Relaxed structures from a DFT study of F on O's site in a stack of monoclinic HfO2(010) between TiN(001) electrodes with 7.5 more O per nm²

They can include metastable forms and reference structures, such as a clean host or a free molecule. Learned potentials proposed many of the starting structures, and made any amorphous part.

A periodic cell (FHf56N60O127Ti60), relaxed in r2SCAN:
304
Lattice="10.59 0 0 3.6134 10.0883 0 0.1705 -0.6816 30.7804" pbc="T T T"
Ti 1.564 4.245 0.036
Ti 3.874 5.97 0.047
Ti 12.738 8.485 0.044
Ti 3.277 1.724 0.167
N 10.077 4.837 0.217
N 5.94 5.488 0.243
N 8.276 7.233 0.157
N 9.568 0.373 0.343
N 1.209 2.165 0.323
N 7.559 3.095 0.337
N 3.577 3.855 0.3
N 12.419 6.377 0.263
N 4.248 7.978 0.345
N 10.696 8.887 0.259
N 5.29 1.431 0.356
N 6.568 9.7 0.352
Ti 10.008 4.723 2.138
Ti 8.303 7.225 2.101
Ti 7.677 3.015 2.238
Ti 9.443 0.494 2.295
N 7.377 0.914 2.258
Ti 5.329 1.337 2.336
Ti 1.161 2.176 2.317
N 12.08 4.28 2.273
N 8.002 5.144 2.3
Ti 5.962 5.538 2.283
N 3.886 5.95 2.31
Ti 12.396 6.376 2.317
N 12.73 8.469 2.328
Ti 10.64 8.905 2.258
Ti 6.58 9.688 2.333
N 0.91 0.049 2.37
N 3.249 1.747 2.352
N 9.723 2.612 2.394
N 5.622 3.447 2.39
Ti 3.596 3.857 2.369
N 10.334 6.803 2.381
N 6.28 7.611 2.391
Ti 4.231 8.043 2.365
N 8.625 9.299 2.365
Ti 12.059 4.291 4.433
Ti 0.888 0.066 4.51
N 9.418 0.492 4.456
Ti 7.369 0.914 4.473
N 5.316 1.329 4.484
Ti 3.265 1.753 4.462
N 1.191 2.182 4.458
Ti 9.71 2.635 4.46
N 7.68 3.027 4.486
Ti 5.647 3.44 4.491
N 3.56 3.856 4.469
N 10.037 4.703 4.454
Ti 8.016 5.111 4.484
N 5.957 5.527 4.473
Ti 3.881 5.956 4.479
N 12.395 6.381 4.471
Ti 10.336 6.794 4.457
N 8.315 7.206 4.492
Ti 6.298 7.612 4.512
N 4.2 8.048 4.467
Ti 12.697 8.462 4.453
N 10.671 8.884 4.458
Ti 8.636 9.283 4.481
N 6.575 9.729 4.482
N 12.729 8.465 6.542
N 0.896 0.074 6.585
Ti 9.385 0.493 6.585
Ti 5.306 1.332 6.647
N 3.239 1.771 6.581
Ti 1.176 2.244 6.6
N 9.727 2.61 6.581
N 5.623 3.44 6.624
Ti 3.535 3.869 6.581
N 12.07 4.298 6.566
N 8.015 5.109 6.571
Ti 5.961 5.526 6.633
N 3.876 5.956 6.64
Ti 4.16 8.032 6.565
N 8.633 9.294 6.561
Ti 6.632 9.72 6.603
N 7.358 0.91 6.689
Ti 7.705 3.007 6.686
Ti 12.383 6.37 6.658
N 10.348 6.767 6.654
N 6.272 7.627 6.668
Ti 10.67 8.893 6.702
Ti 10.047 4.684 6.844
Ti 8.346 7.186 6.806
Ti 0.863 0.07 8.575
N 9.455 0.389 8.587
N 5.177 1.436 8.612
N 1.194 2.168 8.6
N 3.515 3.925 8.603
N 4.183 8.063 8.642
N 10.783 8.822 8.618
N 6.534 9.753 8.623
N 7.658 3.021 8.691
N 5.934 5.531 8.682
N 12.414 6.447 8.696
N 8.267 7.099 8.732
N 10.076 4.667 8.783
Ti 5.606 3.424 8.908
Ti 3.883 5.948 8.864
Ti 6.207 7.675 8.897
Ti 7.444 0.841 9.024
Ti 3.146 1.907 9.141
Ti 10.379 6.901 9.286
Ti 12.795 8.424 9.278
Ti 9.649 2.62 9.483
Ti 12.129 4.116 9.467
Ti 7.973 5.106 9.567
Ti 8.318 9.803 9.674
F 0.962 0.385 10.529
O 6.393 0.36 10.498
O 8.623 1.29 10.606
O 2.706 3.02 10.669
O 5.526 3.308 10.693
O 3.666 0.79 10.771
O 10.868 3.079 10.809
O 3.91 5.894 10.833
O 11.329 7.831 10.813
O 6.035 7.965 10.818
O 9.322 6.195 10.861
O 8.597 3.743 10.979
O 11.963 5.293 10.989
O 13.661 8.449 11.026
O 6.892 5.545 11.066
O 8.541 8.608 11.127
Hf 10.262 4.725 11.96
Hf 5.158 4.798 11.984
Hf 4.829 9.098 11.985
Hf 10.267 9.162 12.05
Hf 12.874 6.801 12.104
Hf 7.6 7.065 12.196
Hf 3.051 1.969 12.366
Hf 8.33 2.113 12.391
O 1.492 0.793 12.968
O 6.827 0.857 13.041
O 4.467 3.277 13.285
O 11.376 5.883 13.295
O 6.113 5.981 13.325
O 9.764 3.296 13.42
O 3.486 5.683 13.44
O 3.711 8.215 13.449
O 6.363 8.441 13.398
O 11.689 8.356 13.397
O 1.871 3.221 13.518
O 7.102 3.34 13.495
O 8.755 5.738 13.459
O 9.045 8.278 13.505
O 9.423 0.821 13.605
O 4.141 0.811 13.688
Hf 11.052 1.939 14.411
Hf 5.739 1.965 14.423
Hf 10.264 6.968 14.549
Hf 4.942 6.993 14.574
Hf 3.087 4.194 14.888
Hf 8.382 4.225 14.913
Hf 7.624 9.267 14.905
Hf 12.906 9.262 14.866
O 0.428 0.216 15.543
O 5.719 0.246 15.589
O 4.737 5.299 15.679
O 10.026 5.305 15.697
O 1.668 2.826 15.995
O 4.321 2.825 15.954
O 6.97 2.841 15.983
O 9.62 2.822 15.982
O 3.506 7.883 16.041
O 6.173 7.903 15.968
O 11.473 7.903 15.962
O 8.812 7.879 16.06
O 8.359 0.251 16.333
O 7.41 5.346 16.285
O 12.707 5.331 16.26
O 3.056 0.25 16.359
Hf 5.758 4.222 17.058
Hf 11.051 4.208 17.057
Hf 4.937 9.283 17.063
Hf 10.241 9.279 17.06
Hf 3.064 1.965 17.48
Hf 8.364 1.96 17.48
Hf 7.536 7.012 17.51
Hf 12.824 7 17.499
O 1.339 0.911 18.16
O 6.646 0.905 18.171
O 5.83 5.936 18.207
O 11.129 5.931 18.203
O 4.491 3.342 18.509
O 9.785 3.341 18.52
O 1.847 3.354 18.611
O 7.142 3.356 18.607
O 3.672 8.393 18.55
O 6.318 8.4 18.598
O 8.97 8.4 18.557
O 11.618 8.391 18.6
O 3.181 5.929 18.932
O 8.477 5.932 18.938
O 3.984 0.906 18.969
O 9.283 0.896 18.963
Hf 5.712 1.96 19.644
Hf 11.003 1.958 19.647
Hf 4.887 7.007 19.647
Hf 10.186 7.005 19.648
Hf 3.118 4.222 20.082
Hf 8.411 4.22 20.084
Hf 7.592 9.269 20.081
Hf 12.885 9.265 20.086
O 0.409 0.232 20.756
O 5.7 0.241 20.764
O 4.824 5.298 20.793
O 10.121 5.292 20.79
O 1.687 2.829 21.124
O 6.978 2.835 21.126
O 6.16 7.872 21.113
O 11.455 7.87 21.121
O 4.335 2.834 21.173
O 9.627 2.825 21.168
O 3.516 7.885 21.22
O 8.811 7.884 21.201
O 7.465 5.295 21.522
O 12.768 5.291 21.521
O 3.048 0.23 21.557
O 8.341 0.232 21.555
Hf 5.771 4.227 22.229
Hf 11.063 4.214 22.22
Hf 4.944 9.261 22.249
Hf 10.236 9.266 22.249
Hf 3.069 1.946 22.661
Hf 8.358 1.944 22.672
Hf 7.547 7.018 22.668
Hf 12.842 7.002 22.678
O 1.342 0.886 23.37
O 6.634 0.886 23.392
O 11.188 5.88 23.442
O 5.888 5.896 23.465
O 4.496 3.349 23.682
O 9.785 3.345 23.667
O 6.339 8.401 23.727
O 8.982 8.398 23.736
O 1.835 3.321 23.758
O 7.121 3.322 23.763
O 3.688 8.398 23.777
O 11.629 8.383 23.752
O 8.576 5.92 24.019
O 3.988 0.914 24.147
O 9.268 0.889 24.141
O 3.267 5.924 24.056
Hf 10.977 1.958 24.828
Hf 4.918 7.028 24.845
Hf 10.216 7.001 24.816
Hf 5.684 1.968 24.858
Hf 3.059 4.223 25.171
Hf 8.333 4.26 25.17
Hf 7.546 9.294 25.301
Hf 12.861 9.265 25.316
O 10.841 0.33 26.047
O 5.567 0.315 26.109
O 9.541 2.947 26.222
O 11.501 7.878 26.247
O 6.148 7.995 26.21
O 1.626 2.797 26.331
O 6.899 2.876 26.329
O 4.302 3.003 26.278
O 4.501 5.547 26.29
O 9.824 5.49 26.261
O 8.832 7.935 26.298
O 7.198 5.344 26.405
O 12.468 5.252 26.4
O 3.551 7.967 26.453
O 8.152 0.281 26.692
O 2.888 0.373 26.666
Hf 10.258 9.114 27.335
Hf 4.997 9.279 27.355
Hf 10.981 4.157 27.524
Hf 5.703 4.41 27.594
Hf 8.306 2.072 27.676
Hf 2.806 6.46 27.731
Hf 8.292 6.507 27.743
Hf 3.165 2.113 27.795
O 10.022 2.622 28.612
O 11.656 5.7 28.647
O 4.919 2.811 28.715
O 6.591 5.919 28.716
O 9.942 7.487 28.744
O 0.605 0.292 28.942
O 1.918 3.29 28.91
O 7.248 3.405 28.912
O 9.232 5.042 28.852
O 4.036 5.35 28.897
O 7.661 8.133 28.902
O 12.989 7.924 29.045
O 5.235 8.171 29.047
O 6.301 -0.163 29.118
O 3.287 0.749 29.198
O 8.509 0.796 29.24
Ti 10.227 1.39 30.034
Ti 10.568 6.123 30.14
Ti 8.869 8.604 30.218
Ti 6.409 7.066 30.253
Ti 8.184 4.345 30.424
Ti 5.749 2.83 30.469
Ti 4.798 9.273 30.56
Ti 7.457 0.3 30.702

A periodic cell (FHf56N60O127Ti60), relaxed in r2SCAN:
304
Lattice="10.59 0 0 3.6134 10.0883 0 0.1705 -0.6816 30.7804" pbc="T T T"
Ti 1.574 4.179 0.023
Ti 3.884 5.907 0.029
Ti 3.278 1.669 0.142
N 8.314 7.187 0.146
Ti 12.779 8.417 0.052
N 10.096 4.612 0.194
N 5.962 5.342 0.247
N 5.304 1.361 0.344
N 1.21 2.128 0.317
N 7.699 2.97 0.304
N 3.602 3.794 0.286
N 12.445 6.319 0.26
N 4.25 7.937 0.324
N 10.713 8.823 0.251
N 6.562 9.691 0.333
N 9.519 0.368 0.356
Ti 10.032 4.642 2.14
Ti 8.325 7.152 2.063
Ti 7.703 2.928 2.247
Ti 5.99 5.455 2.23
Ti 9.461 0.418 2.317
N 7.392 0.835 2.282
Ti 5.354 1.26 2.293
N 3.268 1.681 2.341
Ti 1.178 2.113 2.328
N 12.105 4.21 2.275
N 8.03 5.063 2.262
N 3.913 5.881 2.291
Ti 12.418 6.302 2.312
Ti 4.251 7.975 2.328
N 12.751 8.4 2.325
Ti 10.664 8.834 2.251
N 8.641 9.231 2.332
Ti 6.588 9.631 2.305
N 0.92 -0.011 2.359
N 9.748 2.529 2.384
N 5.655 3.362 2.363
Ti 3.623 3.783 2.353
N 10.358 6.716 2.352
N 6.298 7.541 2.362
Ti 3.274 1.675 4.441
N 3.582 3.782 4.449
Ti 12.088 4.221 4.427
N 10.06 4.623 4.437
Ti 10.352 6.71 4.439
Ti 12.72 8.374 4.443
N 10.688 8.798 4.438
Ti 0.898 -0.014 4.516
N 9.437 0.415 4.468
Ti 7.394 0.84 4.504
N 5.331 1.253 4.458
N 1.208 2.105 4.457
Ti 9.736 2.562 4.462
N 7.701 2.947 4.47
Ti 5.665 3.36 4.465
Ti 8.029 5.028 4.464
N 5.98 5.451 4.451
Ti 3.913 5.884 4.463
N 12.418 6.302 4.459
N 8.333 7.127 4.456
Ti 6.321 7.539 4.466
N 4.227 7.971 4.45
Ti 8.649 9.204 4.454
N 6.592 9.651 4.458
N 3.239 1.698 6.548
Ti 3.564 3.779 6.547
N 8.037 5.018 6.533
N 8.645 9.21 6.511
N 0.913 -0.006 6.604
Ti 9.422 0.397 6.58
Ti 5.288 1.261 6.627
Ti 1.186 2.151 6.587
N 9.742 2.527 6.569
N 5.645 3.364 6.592
N 12.096 4.213 6.584
Ti 5.986 5.449 6.627
N 3.907 5.875 6.623
Ti 12.414 6.292 6.611
N 10.37 6.673 6.613
N 6.302 7.546 6.598
Ti 4.195 7.958 6.563
N 12.752 8.386 6.555
Ti 6.64 9.641 6.61
N 7.367 0.818 6.66
Ti 7.722 2.936 6.658
Ti 10.681 8.783 6.663
Ti 10.071 4.601 6.834
Ti 8.356 7.098 6.783
N 5.138 1.406 8.539
Ti 0.884 -0.035 8.606
N 1.137 2.114 8.639
N 3.545 3.827 8.579
N 4.227 7.968 8.61
N 10.789 8.696 8.572
N 6.591 9.691 8.597
N 9.417 0.377 8.727
N 7.676 2.887 8.697
N 5.955 5.448 8.659
N 12.445 6.323 8.698
N 8.307 6.923 8.671
Ti 7.397 0.744 8.771
N 10.152 4.552 8.77
Ti 3.933 5.879 8.808
Ti 5.629 3.322 8.897
Ti 6.269 7.62 8.972
Ti 3.083 1.911 9.164
Ti 12.741 8.313 9.248
Ti 12.182 4.205 9.278
Ti 10.337 6.817 9.27
Ti 9.767 2.442 9.417
Ti 7.986 5.021 9.601
Ti 4.706 -0.203 9.786
O 6.458 0.447 10.368
F 1.303 -0.035 10.543
O 2.431 2.941 10.648
O 5.522 3.249 10.668
O 6.272 7.744 10.697
O 3.746 0.913 10.8
O 3.867 5.677 10.781
O 9.295 6.135 10.815
O 11.332 7.675 10.766
O 8.759 3.61 10.895
O 3.088 8.2 10.943
O 11.818 5.049 10.973
O 10.248 1.836 11.091
O 6.998 5.387 11.117
O 8.691 8.616 11.061
O 8.575 0.142 11.481
Hf 12.883 6.583 11.935
Hf 10.514 -0.175 12.005
Hf 5.226 4.759 11.988
Hf 10.437 9.249 12.013
Hf 10.143 4.792 12.087
Hf 7.581 7.165 12.214
Hf 8.36 2.047 12.316
Hf 2.957 1.991 12.411
O 1.396 0.914 13.044
O 6.716 0.936 13.027
O 11.37 5.933 13.246
O 4.445 3.333 13.269
O 6.114 6.003 13.286
O 9.735 3.3 13.44
O 3.501 5.82 13.421
O 8.781 5.772 13.431
O 7.139 3.355 13.458
O 9.087 8.336 13.465
O 6.498 8.382 13.501
O 11.684 8.399 13.493
O 3.72 8.506 13.503
O 1.872 3.331 13.569
O 4.064 0.9 13.746
O 9.465 0.857 13.689
Hf 5.725 2.025 14.416
Hf 4.984 7.184 14.446
Hf 11.067 2.041 14.527
Hf 10.287 7.071 14.54
Hf 3.123 4.323 14.903
Hf 8.365 4.255 14.914
Hf 7.633 9.313 14.911
Hf 12.911 9.258 14.973
O 5.736 0.315 15.592
O 4.786 5.412 15.618
O 0.4 0.32 15.659
O 10.054 5.347 15.653
O 1.67 2.913 16.049
O 4.308 2.935 15.967
O 6.956 2.914 15.977
O 9.6 2.894 16.012
O 6.165 7.974 16.004
O 11.474 7.951 16.02
O 3.524 7.928 16.069
O 8.834 7.927 16.059
O 7.436 5.403 16.299
O 12.725 5.408 16.29
O 3.067 0.317 16.388
O 8.342 0.32 16.378
Hf 5.74 4.321 17.029
Hf 11.04 4.3 17.075
Hf 4.955 9.345 17.092
Hf 10.232 9.353 17.074
Hf 3.066 2.036 17.496
Hf 8.349 2.03 17.506
Hf 7.531 7.08 17.506
Hf 12.835 7.067 17.532
O 1.368 0.97 18.215
O 6.637 0.972 18.196
O 5.822 6.006 18.209
O 11.125 6.003 18.22
O 4.492 3.415 18.517
O 9.783 3.411 18.539
O 1.841 3.427 18.637
O 7.135 3.426 18.618
O 3.673 8.456 18.578
O 6.322 8.456 18.633
O 8.963 8.468 18.565
O 11.614 8.457 18.629
O 3.989 0.977 18.991
O 9.283 0.963 18.979
O 3.18 5.991 18.962
O 8.468 6.002 18.951
Hf 5.707 2.034 19.651
Hf 11.003 2.021 19.656
Hf 4.891 7.064 19.662
Hf 10.176 7.074 19.659
Hf 3.117 4.276 20.093
Hf 8.404 4.287 20.087
Hf 7.591 9.336 20.091
Hf 12.881 9.329 20.1
O 0.394 0.298 20.787
O 5.693 0.308 20.785
O 4.825 5.357 20.811
O 10.115 5.357 20.801
O 1.683 2.88 21.144
O 6.972 2.896 21.141
O 6.153 7.926 21.14
O 11.447 7.924 21.141
O 4.329 2.895 21.192
O 9.618 2.89 21.182
O 3.508 7.942 21.237
O 8.803 7.946 21.215
O 12.762 5.342 21.536
O 7.459 5.354 21.538
O 3.036 0.284 21.57
O 8.321 0.29 21.561
Hf 5.765 4.285 22.242
Hf 11.053 4.268 22.222
Hf 4.933 9.313 22.256
Hf 10.223 9.319 22.256
Hf 3.064 1.996 22.669
Hf 8.348 2 22.671
Hf 7.536 7.074 22.678
Hf 12.834 7.051 22.682
O 1.347 0.928 23.395
O 6.631 0.928 23.418
O 5.882 5.947 23.491
O 11.181 5.925 23.456
O 4.493 3.394 23.701
O 9.778 3.397 23.678
O 6.326 8.448 23.748
O 1.828 3.371 23.763
O 7.112 3.368 23.774
O 3.679 8.45 23.792
O 8.97 8.444 23.752
O 11.615 8.427 23.757
O 8.563 5.962 24.031
O 9.269 0.933 24.125
O 3.26 5.976 24.071
O 3.98 0.96 24.162
Hf 10.967 2.004 24.819
Hf 10.199 7.039 24.816
Hf 5.675 2.004 24.864
Hf 4.91 7.087 24.863
Hf 3.054 4.268 25.165
Hf 8.323 4.301 25.173
Hf 7.511 9.336 25.32
Hf 12.841 9.303 25.302
O 5.515 0.364 26.148
O 10.782 0.398 26.07
O 9.538 2.992 26.222
O 11.474 7.916 26.247
O 6.105 8.065 26.238
O 1.624 2.837 26.328
O 6.898 2.91 26.34
O 4.301 3.065 26.295
O 9.809 5.528 26.281
O 4.49 5.601 26.32
O 8.799 7.964 26.312
O 12.455 5.292 26.395
O 7.181 5.381 26.415
O 3.518 8.02 26.467
O 8.096 0.32 26.639
O 2.832 0.432 26.656
Hf 10.231 9.146 27.313
Hf 4.928 9.372 27.383
Hf 10.98 4.169 27.518
Hf 5.704 4.424 27.593
Hf 8.33 2.073 27.654
Hf 2.828 6.469 27.717
Hf 3.169 2.135 27.783
Hf 8.29 6.516 27.754
O 10.032 2.624 28.602
O 11.667 5.705 28.647
O 4.951 2.79 28.705
O 6.592 5.928 28.744
O 9.953 7.488 28.749
O 1.926 3.293 28.908
O 7.272 3.383 28.923
O 9.244 5.042 28.864
O 4.04 5.321 28.891
O 7.682 8.15 28.915
O 0.55 0.339 28.999
O 5.217 8.219 29.037
O 6.356 -0.182 29.129
O 13.014 7.903 29.064
O 3.306 0.745 29.171
O 8.568 0.752 29.179
Ti 10.565 6.16 30.102
Ti 10.082 1.584 30.195
Ti 6.369 7.176 30.2
Ti 8.898 8.61 30.248
Ti 5.786 2.751 30.434
Ti 8.218 4.295 30.424
Ti 4.7 9.394 30.53
Ti 7.564 0.224 30.654
